Relaxed point defects in Sc2Se3O9 (P63/m)

Each is one defect in a periodic cell, named by the atoms that it adds and removes. Nearby atoms may have rearranged, and its site needn't be the most stable one. Unless it was free, the lattice is the bulk crystal's, which may come from another functional.

Se in place of one O atom (O53Sc12Se19, charge +1, atomic moments summing to 0.7 μB), loosely relaxed in r2SCAN:
84
Lattice="8.1879 0 -7.6726 -4.0939 7.0909 -7.6726 4.0939 7.0909 7.6726" pbc="T T T"
Se 5.014 9.104 -12.843
O -0.453 7.939 -9.675
Se 2.777 5.151 -9.602
Se 6.468 6.89 -9.627
Se 3.136 9.248 -9.634
O 5.643 2.693 -9.548
O 1.726 5.288 -8.291
O 6.86 5.875 -8.334
O 3.725 9.987 -8.251
O 7.888 2.947 -8.169
O 5.803 12.39 -8.244
Sc 0.037 4.676 -7.349
Sc 8.164 4.793 -7.282
Sc 4.103 11.786 -7.336
O 4.449 4.141 -7.097
O 1.232 8.204 -7.123
O 6.523 8.793 -7.145
O 8.52 11.217 -7.04
Se 5.873 0.161 -5.759
O 1.061 3.562 -5.752
O 0.479 6.136 -5.761
Se 1.743 7.307 -5.786
Se 5.525 8.924 -5.793
O 5.172 10.621 -5.815
O 2.62 11.368 -5.782
O 4.561 13.215 -5.759
O 6.66 4.521 -5.712
Se 4.991 4.99 -5.748
O 8.652 6.259 -5.748
Se 9.194 12.042 -5.731
O 9.122 3.674 -5.576
O 2.377 1.665 -4.465
O 4.376 4.082 -4.468
O 1.312 8.298 -4.496
O 6.612 8.857 -4.506
O 5.492 1.148 -4.438
O 9.656 8.307 -4.423
O 8.58 11.22 -4.393
O 0.347 11.266 -4.412
O -1.756 8.866 -4.318
Sc 0.016 4.708 -4.181
Sc 4.192 11.675 -4.222
Sc 8.101 4.971 -4.112
Sc 4.067 2.305 -3.561
Sc 8.244 9.445 -3.483
Sc 0.036 9.488 -3.477
O -1.345 5.934 -3.293
O 3.825 9.925 -3.257
O 5.843 12.345 -3.264
O 2.828 12.861 -3.347
O 7.866 3.135 -3.194
O 1.69 5.342 -3.211
O 9.853 5.392 -3.192
O 6.638 6.016 -3.207
O -0.264 2.982 -3.148
Se 2.38 13.828 -2.065
O 5.58 2.702 -1.97
Se -0.925 2.121 -1.867
O 3.022 3.43 -1.945
Se 2.731 5.148 -1.903
Se 10.927 5.211 -1.9
O -0.386 7.995 -1.93
O 7.78 7.977 -1.893
Se 3.139 9.16 -1.918
O 1.528 9.812 -1.936
O 7.198 10.54 -1.915
O -1.019 10.6 -1.93
Se 6.391 6.95 -1.817
O 2.792 12.907 -0.703
O 1.708 5.255 -0.561
O 6.824 5.869 -0.594
O 3.81 10 -0.619
Sc 4.162 2.36 -0.464
Sc 0.037 9.474 -0.352
Sc 8.224 9.442 -0.328
Se 1.625 1.238 0.366
O 4.389 4.004 0.645
O 9.571 8.244 0.609
O 1.418 8.322 0.6
O 6.512 8.827 0.578
Se 5.105 4.908 1.894
Se 1.826 7.347 1.911
Se 5.444 8.947 1.879
O 2.634 11.453 1.905

Se in place of one O atom (O53Sc12Se19, charge +5, atomic moments summing to 0.8 μB), loosely relaxed in r2SCAN:
84
Lattice="8.1879 0 -7.6726 -4.0939 7.0909 -7.6726 4.0939 7.0909 7.6726" pbc="T T T"
Se -1.692 7.111 -9.848
Se 6.416 6.819 -9.747
Se 3.299 9.215 -9.682
O 7.047 10.65 -9.612
O 5.621 2.617 -9.505
Se 2.716 5.087 -9.493
Se 7.218 1.987 -9.368
O 6.912 5.806 -8.501
O 3.939 10.087 -8.451
O 1.598 5.182 -8.203
O 7.889 2.83 -8.064
O -1.425 6.106 -8.041
Sc 8.171 4.755 -7.383
O 1.502 8.321 -7.278
Sc 4.121 11.882 -7.295
O 4.487 4.208 -7.242
O 6.46 8.755 -7.088
O 5.496 1.179 -7.002
O 8.472 11.176 -7.026
Se -1.307 7.094 -6.604
O 0.144 6.322 -5.962
Se 5.025 5.053 -5.897
O 8.659 6.3 -5.882
Se 1.757 7.503 -5.857
O 6.683 4.551 -5.775
O 5.129 10.643 -5.797
Se 5.916 0.157 -5.735
O 1.015 3.45 -5.651
Se 5.459 8.931 -5.743
O 2.602 11.467 -5.722
Se 9.19 11.871 -5.691
O 4.555 13.26 -5.683
O 9.173 3.733 -5.617
Se 8.865 2.225 -4.973
O 1.167 8.476 -4.676
O 4.352 4.132 -4.642
O 9.547 8.351 -4.531
O 5.623 1.166 -4.391
O -1.904 8.833 -4.448
O 6.523 8.863 -4.443
O 2.437 1.601 -4.255
O 8.533 11.205 -4.319
O 0.321 11.415 -4.335
Sc 8.097 5.197 -4.225
Sc 4.209 11.684 -4.191
Sc -0.083 4.439 -4.036
Sc 4.225 2.449 -3.664
O 8.112 3.023 -3.457
O -1.341 5.934 -3.458
Sc -0.125 9.636 -3.474
Sc 8.186 9.358 -3.417
O 3.668 9.906 -3.365
O 1.635 5.262 -3.342
O 9.753 5.467 -3.152
O 6.6 5.962 -3.174
O 5.811 12.315 -3.172
O 2.875 12.939 -3.079
O -0.24 2.777 -3.018
O 5.818 2.805 -2.11
Se 2.974 9.098 -2.068
O 3.252 3.572 -2.029
Se 2.703 5.258 -2.036
O -0.528 8.033 -2.045
O 1.403 9.822 -2.005
O 3.744 0.998 -1.895
Se 10.869 5.288 -1.897
Se 6.332 6.907 -1.788
O 7.732 7.926 -1.842
O 7.14 10.486 -1.85
O 1.714 5.208 -0.684
O 3.708 9.884 -0.749
Sc 4.411 2.66 -0.588
O 6.743 5.826 -0.554
O 9.904 5.412 -0.525
Sc -0.104 9.421 -0.398
Sc 8.224 9.415 -0.295
Sc 4.15 11.395 0.352
O 1.387 8.372 0.473
O 4.38 4.038 0.748
O 6.579 8.783 0.774
Se 1.806 7.431 1.802
O 2.624 11.25 1.936
Se 5.098 5.012 1.96
Se 5.506 8.819 2.047

Se in place of one O atom (O53Sc12Se19, charge -1, atomic moments summing to 0.7 μB), loosely relaxed in r2SCAN:
84
Lattice="8.1879 0 -7.6726 -4.0939 7.0909 -7.6726 4.0939 7.0909 7.6726" pbc="T T T"
Se 2.732 5.21 -9.573
Se 6.441 6.883 -9.611
Se 3.163 9.262 -9.554
O 5.61 2.741 -9.545
O 7.127 10.623 -9.547
O 6.821 5.906 -8.287
O 7.873 3.022 -8.217
O 1.748 5.297 -8.211
O 3.771 10.057 -8.201
O 5.777 12.425 -8.202
Sc 0.023 9.179 -8.088
Sc -0.115 4.88 -7.458
Sc 8.186 4.785 -7.26
Se -1.748 7.431 -7.236
O 1.548 8.145 -7.187
Sc 4.084 11.831 -7.243
O 6.509 8.959 -6.98
O 4.392 4.084 -6.924
O 0.946 3.624 -5.871
Se 5.888 0.22 -5.787
O -1.502 4.48 -5.777
O 2.569 11.361 -5.755
O 6.67 4.518 -5.701
Se 5.028 5.043 -5.689
O 0.627 6.124 -5.739
O 8.609 6.306 -5.726
Se 1.85 7.329 -5.734
Se 5.446 9.053 -5.666
Se 9.13 12.104 -5.71
O 9.143 3.758 -5.638
O 5.12 10.748 -5.637
Se 9.311 1.985 -5.523
O 5.51 1.281 -4.526
O 2.461 2.024 -4.545
O 1.249 8.372 -4.549
O 8.529 11.126 -4.468
O 9.621 8.307 -4.367
O 6.487 8.868 -4.35
O 4.466 4.285 -4.293
O -1.815 8.961 -4.269
O 0.351 11.306 -4.301
Sc 0.04 4.719 -4.224
Sc 8.159 4.864 -4.115
Sc 3.987 11.872 -4.048
Sc 4.14 2.402 -3.544
Sc -0.052 9.483 -3.467
Sc 8.206 9.451 -3.444
O -1.3 5.937 -3.262
O -0.311 2.993 -3.197
O 1.698 5.267 -3.162
O 9.865 5.417 -3.159
O 6.745 6.002 -3.193
O 3.729 10.007 -3.23
O 5.791 12.423 -3.227
O 7.811 3.127 -3.144
Se 2.404 13.837 -2.312
O 3.696 0.831 -2.2
Se -0.939 2.172 -1.863
O 5.585 2.643 -1.876
O 3.028 3.377 -1.858
Se 2.757 5.092 -1.859
O -0.448 8.027 -1.873
O 7.769 7.999 -1.852
Se 3.095 9.227 -1.866
O 1.462 9.812 -1.89
O 7.187 10.601 -1.9
Se 10.914 5.238 -1.849
Se 6.408 6.93 -1.829
O 3.239 12.443 -1.731
O 6.803 5.879 -0.562
O 1.743 5.296 -0.52
O 3.74 10.05 -0.542
Sc -0.013 9.53 -0.306
Sc 8.205 9.483 -0.312
O 9.579 8.243 0.535
O 6.454 8.854 0.516
O 0.362 11.344 0.559
O 1.364 8.389 0.659
O 4.305 3.685 0.807
Se 5.01 4.793 1.888
O 8.666 6.196 1.931
Se 1.778 7.376 1.944
Se 5.449 9.046 1.86
O 6.659 6.267 3.727

Se in place of one O atom (O53Sc12Se19, charge -3, atomic moments summing to 0.7 μB), loosely relaxed in r2SCAN:
84
Lattice="8.1879 0 -7.6726 -4.0939 7.0909 -7.6726 4.0939 7.0909 7.6726" pbc="T T T"
Se 5.018 8.567 -12.68
O -0.506 7.892 -9.679
O 5.599 2.783 -9.613
Se 2.707 5.197 -9.562
O 7.144 10.546 -9.566
Se 6.484 6.841 -9.511
Se 3.141 9.268 -9.522
O 5.775 12.401 -8.296
O 1.768 5.312 -8.162
O 6.685 5.982 -8.092
O 3.713 9.913 -8.093
Sc 0.002 4.622 -7.384
Sc 8.325 4.835 -7.269
Sc 4.054 11.901 -7.304
O 5.651 1.329 -7.139
Se -2.358 8.011 -7.078
O 1.238 8.221 -7.056
O 4.384 4.1 -6.977
O 6.593 8.895 -7.009
Se 6.349 0.518 -5.803
O 0.988 3.489 -5.815
O 6.72 4.375 -5.755
O 0.462 6.08 -5.776
O 8.423 6.58 -5.784
Se 1.732 7.251 -5.769
O 5.138 10.664 -5.774
O 2.459 11.21 -5.816
Se 9.139 12.097 -5.77
Se 5.11 4.949 -5.703
Se 5.487 8.992 -5.74
O 2.483 1.804 -4.483
O 8.49 11.188 -4.497
O 5.63 1.273 -4.444
O 1.344 8.167 -4.412
O 9.642 8.392 -4.36
O 6.479 8.901 -4.372
O 0.234 11.062 -4.424
O 4.5 4.127 -4.349
Sc 8.326 4.789 -4.285
Sc 4.084 11.893 -4.333
Sc 0.006 4.65 -4.199
O -1.709 8.473 -4.003
O 2.549 13.06 -3.561
Sc 4.19 2.301 -3.51
Sc 8.195 9.473 -3.468
O 1.79 5.215 -3.4
O 6.824 6.052 -3.39
Sc -0.053 9.324 -3.428
O -0.312 2.829 -3.348
O 3.728 10.032 -3.318
O 9.999 5.43 -3.238
O 5.686 12.415 -3.135
O 7.825 3.232 -3.015
O -1.186 5.73 -3.022
Se 2.298 13.808 -2.085
Se 2.784 5.129 -2.034
Se 6.435 6.905 -2.008
Se 3.142 9.188 -2.004
Se -0.946 2.2 -1.905
O 2.999 3.406 -1.932
Se 10.963 5.178 -1.886
O 7.792 8.002 -1.901
O 1.517 9.79 -1.908
O 7.166 10.596 -1.895
O 5.535 2.624 -1.836
O -0.33 7.917 -1.761
O 2.915 12.644 -1.026
O -0.295 3.219 -0.765
O 1.733 5.488 -0.777
O 6.747 5.823 -0.753
O 3.883 9.939 -0.67
Sc 3.983 2.26 -0.372
Sc 0.056 9.487 -0.321
Sc 8.273 9.457 -0.334
O 0.334 11.328 0.53
O 4.231 3.966 0.614
O 6.551 8.805 0.556
O 1.524 8.523 0.681
O 1.147 4.189 1.87
Se 4.978 4.771 1.914
O 8.401 6.01 1.853
Se 5.523 8.907 1.883
O 2.587 11.506 1.88
Se 1.715 7.416 1.954

Se in place of one O atom (O53Sc12Se19, charge -5, atomic moments summing to 0.7 μB), loosely relaxed in r2SCAN:
84
Lattice="8.1879 0 -7.6726 -4.0939 7.0909 -7.6726 4.0939 7.0909 7.6726" pbc="T T T"
Se 4.68 8.369 -12.397
O -0.453 7.846 -9.735
O 5.633 2.798 -9.638
Se 2.689 5.23 -9.591
O 7.145 10.54 -9.561
Se 6.509 6.854 -9.531
Se 3.138 9.325 -9.488
O 1.782 5.309 -8.164
O 6.691 5.993 -8.094
O 3.667 9.811 -7.969
Sc 0.012 4.6 -7.403
Sc 8.337 4.839 -7.261
Sc 3.997 11.885 -7.321
O 5.765 1.44 -7.15
Se -2.391 8.01 -7.199
O 1.213 8.188 -7.053
O 4.387 4.126 -6.95
O 6.617 8.939 -6.996
Se 6.508 0.619 -5.776
O 0.988 3.459 -5.832
O 0.484 6.038 -5.776
O 8.456 6.572 -5.804
Se 1.734 7.235 -5.776
O 5.126 10.697 -5.774
O 2.407 11.181 -5.828
Se 9.164 12.134 -5.809
O 6.736 4.38 -5.743
Se 5.126 4.962 -5.675
Se 5.497 9.036 -5.736
O 5.561 1.264 -4.464
O 2.494 1.83 -4.478
O 0.179 11.011 -4.46
O 8.516 11.22 -4.524
O 1.356 8.13 -4.404
O 9.634 8.397 -4.359
O 6.495 8.957 -4.367
Sc 3.995 11.954 -4.353
O 4.527 4.148 -4.315
Sc 8.357 4.721 -4.282
Sc 0.018 4.628 -4.208
O -1.742 8.418 -3.892
Sc 4.225 2.274 -3.492
O 6.883 6.127 -3.46
Sc -0.129 9.261 -3.457
Sc 8.214 9.531 -3.471
O 2.481 13.061 -3.546
O -0.291 2.782 -3.381
O 1.797 5.201 -3.398
O 10.049 5.437 -3.276
O 3.728 10.031 -3.347
O 5.638 12.387 -3.135
O -1.134 5.705 -3.003
O 7.762 3.54 -2.727
Se 6.461 6.942 -2.065
Se 2.794 5.096 -2.029
Se 3.14 9.186 -2.034
Se 2.291 13.823 -2.02
Se -0.91 2.21 -1.904
O 2.965 3.379 -1.937
Se 10.955 5.168 -1.882
O 7.817 8.037 -1.909
O 1.529 9.798 -1.912
O 7.218 10.644 -1.902
O 5.519 2.592 -1.801
O -0.282 7.9 -1.725
O 2.955 12.573 -1.075
O -0.275 3.31 -0.842
O 1.756 5.499 -0.77
O 6.727 5.853 -0.804
O 9.813 5.282 -0.663
O 3.918 9.902 -0.692
Sc 3.853 2.143 -0.355
Sc 0.078 9.495 -0.339
Sc 8.36 9.461 -0.315
O 0.348 11.34 0.504
O 4.198 3.924 0.567
O 6.611 8.823 0.552
O 1.549 8.539 0.689
O 8.291 6.004 1.8
O 1.153 4.146 1.863
Se 4.913 4.721 1.88
Se 5.57 8.888 1.871
O 2.602 11.492 1.861
Se 1.732 7.425 1.959

Se in place of one Sc atom (O54Sc11Se19, charge +3), loosely relaxed in r2SCAN:
84
Lattice="8.1879 0 -7.6726 -4.0939 7.0909 -7.6726 4.0939 7.0909 7.6726" pbc="T T T"
Se 2.74 5.164 -9.602
Se 3.124 9.21 -9.609
O 7.132 10.564 -9.604
O 5.637 2.769 -9.521
Se 7.242 2.291 -9.431
Se 6.549 6.762 -9.429
O 1.715 5.288 -8.269
O -1.335 5.937 -8.259
O 3.785 10.054 -8.32
O 8.007 3.176 -8.006
O 6.931 5.652 -8.007
Sc 0.006 4.728 -7.352
Sc 4.095 11.821 -7.345
O 5.486 1.235 -7.083
O 4.425 4.152 -7.143
Se 8.186 4.725 -7.121
O 6.515 8.82 -7.084
O 1.385 8.259 -7.046
O 6.853 4.258 -5.889
O 8.441 6.117 -5.892
Se 5.865 0.211 -5.788
Se 5.081 4.944 -5.849
Se 5.439 9.001 -5.788
O 5.146 10.7 -5.794
O 2.597 11.469 -5.793
O 1.013 3.588 -5.71
O -1.485 4.427 -5.712
O 0.489 6.167 -5.712
Se 1.789 7.314 -5.71
Se 9.155 12.075 -5.707
O 5.474 1.173 -4.451
O 4.584 4.099 -4.51
O 9.437 8.156 -4.507
O -1.744 9.017 -4.515
O 2.4 1.8 -4.398
O 1.326 8.275 -4.408
O 6.464 8.855 -4.449
O 8.554 11.197 -4.402
O 0.343 11.256 -4.444
Sc 0.002 4.726 -4.217
Sc 4.094 11.82 -4.191
Sc 8.183 4.723 -4.066
Sc 4.135 2.299 -3.511
Sc 0.037 9.527 -3.509
Sc 8.109 9.451 -3.507
O 7.846 2.931 -3.289
O 9.901 5.322 -3.281
O 6.809 5.91 -3.271
O 3.735 10.061 -3.246
O 5.8 12.384 -3.249
O 2.753 13.008 -3.24
O -0.262 3.001 -3.088
O 1.625 5.369 -3.09
O -1.358 5.813 -3.083
O 3.659 0.936 -1.924
O 5.584 2.722 -1.933
O 2.976 3.505 -1.85
Se 10.931 5.19 -1.937
Se 6.415 6.872 -1.929
O 7.754 7.984 -1.927
Se 3.109 9.23 -1.926
O 1.459 9.798 -1.921
O 7.163 10.541 -1.921
Se 2.344 13.969 -1.922
Se 2.579 5.131 -1.762
O -0.423 7.915 -1.848
O 9.882 5.349 -0.639
O 6.806 5.889 -0.629
O 3.731 10.055 -0.594
Sc 4.178 2.335 -0.341
O 1.421 5.352 -0.341
Sc 8.123 9.394 -0.336
Sc -0.018 9.543 -0.338
O 2.374 1.757 0.523
O 1.379 8.271 0.532
O 4.373 4.125 0.595
O 6.469 8.847 0.638
O 0.343 11.253 0.632
Se 1.365 1.929 1.821
O 1.073 3.808 1.777
Se 1.737 7.306 1.826
Se 5.072 4.973 1.884
O 8.633 6.199 1.881
Se 5.44 8.977 1.966

Se in place of one Sc atom (O54Sc11Se19, charge +1), loosely relaxed in r2SCAN:
84
Lattice="8.1879 0 -7.6726 -4.0939 7.0909 -7.6726 4.0939 7.0909 7.6726" pbc="T T T"
O 5.616 2.834 -9.566
Se 2.734 5.211 -9.617
Se 6.517 6.834 -9.606
O -0.476 7.991 -9.591
Se 3.076 9.217 -9.614
O 1.686 5.358 -8.303
O 3.726 10.054 -8.304
O 5.821 12.366 -8.272
O 6.925 5.703 -8.239
Sc -0.003 4.739 -7.391
Se 8.181 4.719 -7.444
Sc 4.098 11.807 -7.367
O 1.393 8.309 -7.069
O 6.483 8.813 -7.126
O 8.492 11.234 -7.065
O 4.394 4.127 -7.025
O -1.668 8.816 -7.022
Se 5.858 0.225 -5.808
O 1.024 3.598 -5.778
O 0.477 6.199 -5.789
Se 1.808 7.32 -5.77
Se 5.458 8.98 -5.789
O 5.141 10.679 -5.789
O 2.6 11.465 -5.79
Se 9.137 12.086 -5.766
Se 5.024 4.939 -5.675
Se -2.683 8.964 -5.667
O 6.61 4.296 -5.634
O 8.6 6.301 -5.627
O 5.406 1.22 -4.517
O 6.525 8.87 -4.483
O 0.34 11.195 -4.482
O 2.312 1.749 -4.39
O 4.277 4.144 -4.373
O 1.424 8.259 -4.425
O -1.61 8.742 -4.371
O 8.526 11.27 -4.424
Sc -0.001 4.744 -4.308
O 9.636 8.386 -4.342
Sc 8.186 4.715 -4.207
Sc 4.099 11.816 -4.218
Sc 4.073 2.315 -3.514
Sc 0.065 9.474 -3.506
Sc 8.151 9.489 -3.502
O 7.825 2.929 -3.26
O 5.794 12.424 -3.27
O 2.734 12.985 -3.268
O -0.294 3.025 -3.214
O 1.659 5.349 -3.243
O 9.892 5.286 -3.231
O -1.373 5.864 -3.243
O 6.842 5.903 -3.22
O 3.775 10.057 -3.25
Se 2.307 13.945 -1.951
Se -0.996 2.237 -1.936
O 5.526 2.711 -1.939
O 2.921 3.457 -1.899
Se 2.653 5.122 -1.936
Se 10.941 5.142 -1.93
Se 6.448 6.89 -1.922
O -0.359 7.89 -1.891
O 7.764 8.036 -1.923
Se 3.158 9.209 -1.931
O 1.516 9.768 -1.904
O -1.009 10.519 -1.928
O 7.15 10.597 -1.914
O 1.478 5.321 -0.569
O 6.843 5.937 -0.59
O 3.792 10.04 -0.607
O 2.701 12.973 -0.629
O -0.242 3.121 -0.543
Sc 4.092 2.332 -0.326
Sc 0.028 9.466 -0.317
Sc 8.156 9.468 -0.318
O 9.587 8.271 0.517
O 4.398 4.15 0.551
O 6.511 8.835 0.645
O 1.371 8.325 0.676
Se 5.068 4.961 1.877
O 8.644 6.186 1.876
Se 5.421 8.976 1.921
O 2.592 11.511 1.888
O 1.161 3.566 2.036
Se 1.76 7.357 2.016

Se in place of one Sc atom (O54Sc11Se19, charge +2, atomic moments summing to 0.9 μB), loosely relaxed in r2SCAN:
84
Lattice="8.1879 0 -7.6726 -4.0939 7.0909 -7.6726 4.0939 7.0909 7.6726" pbc="T T T"
O 5.611 2.75 -9.556
Se 2.742 5.175 -9.61
O -0.441 8.008 -9.602
Se 3.119 9.205 -9.611
O 7.146 10.566 -9.611
Se 6.505 6.816 -9.504
O 1.702 5.306 -8.288
O -1.35 5.916 -8.277
O 3.774 10.049 -8.315
O 7.928 3.066 -8.1
O 6.876 5.774 -8.107
Sc 0.003 4.728 -7.355
Sc 4.097 11.815 -7.35
Se 8.184 4.727 -7.207
O 4.422 4.138 -7.117
O 1.38 8.274 -7.058
O 6.492 8.837 -7.112
Se 5.86 0.212 -5.795
O 6.764 4.292 -5.82
Se 5.064 4.954 -5.813
O 8.515 6.174 -5.819
Se -2.732 9.002 -5.812
Se 5.444 8.997 -5.793
O 5.144 10.697 -5.792
O 2.604 11.466 -5.79
O 1.017 3.59 -5.734
O -1.49 4.422 -5.737
O 0.483 6.174 -5.739
Se 1.79 7.312 -5.736
Se 9.152 12.073 -5.728
O 5.448 1.193 -4.481
O 4.497 4.117 -4.48
O 9.507 8.216 -4.469
O -1.722 8.935 -4.48
O 6.496 8.859 -4.476
O 0.338 11.225 -4.467
O 2.378 1.781 -4.405
O 1.354 8.268 -4.419
O 8.543 11.216 -4.412
Sc 0.001 4.73 -4.22
Sc 4.098 11.816 -4.198
Sc 8.182 4.721 -4.11
Sc 4.111 2.318 -3.512
Sc 0.031 9.496 -3.511
Sc 8.14 9.455 -3.509
O 7.847 2.933 -3.279
O 9.894 5.318 -3.271
O 6.811 5.901 -3.26
O 5.8 12.401 -3.258
O 2.745 12.994 -3.251
O 3.753 10.055 -3.247
O -0.289 2.998 -3.141
O 1.647 5.348 -3.146
O -1.359 5.849 -3.147
O 5.58 2.708 -1.939
O 2.999 3.49 -1.885
Se 10.933 5.186 -1.939
Se 6.413 6.87 -1.927
O -0.421 7.946 -1.884
O 7.741 7.99 -1.934
Se 3.118 9.222 -1.929
O 1.476 9.8 -1.927
O 7.151 10.554 -1.929
Se 2.335 13.96 -1.934
Se -0.966 2.226 -1.831
Se 2.648 5.148 -1.832
O 9.889 5.331 -0.632
O 6.815 5.893 -0.621
O 3.747 10.052 -0.602
O 1.559 5.338 -0.434
Sc 4.147 2.339 -0.348
Sc 8.139 9.415 -0.346
Sc -0.005 9.515 -0.346
O 2.386 1.761 0.553
O 4.404 4.134 0.57
O 1.37 8.284 0.566
O 9.569 8.287 0.557
O 6.485 8.846 0.632
O 0.332 11.241 0.62
O 1.084 3.715 1.85
Se 5.075 4.966 1.881
O 8.634 6.189 1.881
Se 1.753 7.311 1.865
Se 5.435 8.977 1.945
